Relaxed structures from a DFT study of these cases:
- bulk wurtzite Al0.67Sc0.33N; ordered alloy with zigzag chains of the rarer cation, stress-free
- bulk fcc Pt; stress-free
- a shorted capacitor of wurtzite Al0.67Sc0.33N (0001) between Pt(111) electrodes; 8 cation planes thick, ordered alloy with zigzag chains of the rarer cation, fcc Pt strained to fit the film, single domain

They can include metastable forms, forms that only their symmetry keeps from distorting, and reference structures, such as a clean host or a free molecule. Many lattices were held, and may come from another functional. Learned potentials proposed many of the starting structures, and made any amorphous part.

A periodic stack of film and electrode (16 Al, 27 N, 20 Pt and 8 Sc atoms), relaxed in r2SCAN+rVV10 with its third lattice vector free:
71
Lattice="5.6364 0 0 -2.8182 4.9051 0 0.3512 2.6236 32.3086" pbc="T T T"
N 2.899 1.807 1.869
N 0.083 3.15 1.87
N 2.67 4.931 1.985
Al 4.685 1.694 2.441
Al 1.868 3.263 2.443
Sc -0.891 4.931 2.356
N 4.613 1.799 4.329
N 1.795 3.158 4.331
N -0.801 4.931 4.526
Al 2.832 1.707 4.92
Al 0.013 3.249 4.92
Sc 2.752 4.932 4.852
N 2.91 1.807 6.806
N 0.09 3.149 6.806
N 2.678 4.931 7.016
Sc -0.867 4.932 7.318
Al 4.685 1.71 7.408
Al 1.868 3.247 7.404
N 4.607 1.81 9.288
N 1.79 3.147 9.28
N -0.794 4.932 9.5
Sc 2.744 4.929 9.791
Al 2.832 1.717 9.89
Al 0.019 3.244 9.886
N 2.913 1.825 11.768
N 0.106 3.137 11.761
N 2.665 4.927 11.971
Sc -0.863 4.928 12.222
Al 4.688 1.714 12.36
Al 1.865 3.248 12.392
N 4.618 1.822 14.232
N 1.79 3.146 14.297
N -0.776 4.93 14.356
Sc 2.789 4.956 14.693
Al 2.851 1.669 14.825
Al -0.017 3.272 14.855
N 2.919 1.753 16.697
N 0.033 3.175 16.759
N 2.679 4.941 16.85
Al 1.877 3.271 17.101
Al 4.682 1.677 17.369
Sc -0.934 4.953 17.408
N 1.735 2.753 18.943
N -1.171 6.411 19.035
N 4.553 1.754 19.361
Pt 0.299 5.752 20.478
Pt 4.528 3.386 20.561
Pt 3.173 5.833 20.563
Pt 1.748 3.522 20.747
Pt -1.061 5.057 22.789
Pt 0.334 2.64 22.94
Pt 3.151 2.619 22.915
Pt 1.763 5.125 22.878
Pt 0.329 4.294 25.131
Pt 3.16 4.291 25.129
Pt -1.069 6.736 25.135
Pt 1.742 6.734 25.144
Pt 3.199 5.879 27.338
Pt 4.494 3.449 27.357
Pt 1.759 3.538 27.395
Pt 0.328 5.927 27.398
Pt 0.302 2.624 29.386
Pt -0.994 4.96 29.692
Pt 1.82 5.201 29.701
Pt 2.957 2.636 29.793
N -0.717 4.498 31.717
N 2.1 5.706 31.711
N 2.453 2.648 31.912
Sc 5.936 2.65 32.049
Al 3.176 4.32 32.295
Al 0.357 5.883 32.296

A periodic stack of film and electrode (16 Al, 27 N, 20 Pt and 8 Sc atoms), relaxed in r2SCAN+rVV10 with its third lattice vector free:
71
Lattice="5.6364 0 0 -2.8182 4.9051 0 0.0062 2.0965 33.1087" pbc="T T T"
Al 2.665 1.777 0.038
Al 0.191 3.475 0.073
N 3.008 1.885 1.855
N 0.148 3.091 1.873
N 2.673 4.969 2.018
Sc -0.859 4.955 2.278
Al 4.734 1.708 2.508
Al 1.93 3.293 2.463
N 1.845 3.171 4.342
N 4.661 1.821 4.374
N -0.747 4.951 4.521
Al 2.875 1.718 4.943
Al 0.063 3.28 4.94
Sc 2.815 4.947 4.866
N 2.953 1.829 6.828
N 0.14 3.175 6.826
N 2.728 4.952 7.036
Sc -0.819 4.953 7.341
Al 4.733 1.733 7.421
Al 1.915 3.269 7.428
N 4.656 1.835 9.303
N 1.837 3.17 9.308
N -0.744 4.955 9.515
Sc 2.796 4.956 9.805
Al 2.882 1.735 9.907
Al 0.063 3.269 9.908
N 2.961 1.838 11.786
N 0.143 3.167 11.787
N 2.72 4.955 11.983
Sc -0.82 4.955 12.268
Al 4.735 1.732 12.388
Al 1.917 3.273 12.388
N 4.661 1.834 14.271
N 1.844 3.171 14.272
N -0.737 4.955 14.432
Sc 2.817 4.956 14.752
Al 2.881 1.721 14.863
Al 0.062 3.283 14.861
N 2.952 1.821 16.75
N 0.135 3.179 16.746
N 2.709 4.955 16.921
Al 4.735 1.726 17.357
Al 1.919 3.278 17.35
Sc -0.83 4.949 17.357
Pt 4.444 2.551 19.747
Pt 3.028 5.015 19.71
Pt 1.631 2.576 19.761
Pt 0.226 5.013 19.838
Pt 0.204 1.736 22.041
Pt 3.034 1.749 22.059
Pt -1.212 4.206 22.056
Pt 1.635 4.19 22.079
Pt 0.209 3.384 24.28
Pt 3.051 3.398 24.283
Pt -1.191 5.837 24.285
Pt 1.626 5.839 24.297
Pt 1.654 2.561 26.451
Pt 4.467 2.604 26.512
Pt 0.205 4.988 26.528
Pt 3.044 5.032 26.542
Pt 1.665 4.163 28.743
Pt 0.299 6.617 28.662
Pt -2.58 6.627 28.758
Pt -1.173 4.17 29.029
N 0.774 2.39 30.625
N 1.458 3.347 30.574
N -1.32 4.492 30.926
N -1.095 3.987 31.998
N 1.85 5.354 32.548
Sc 0.018 2.133 32.874
N 2.05 2.167 33.096
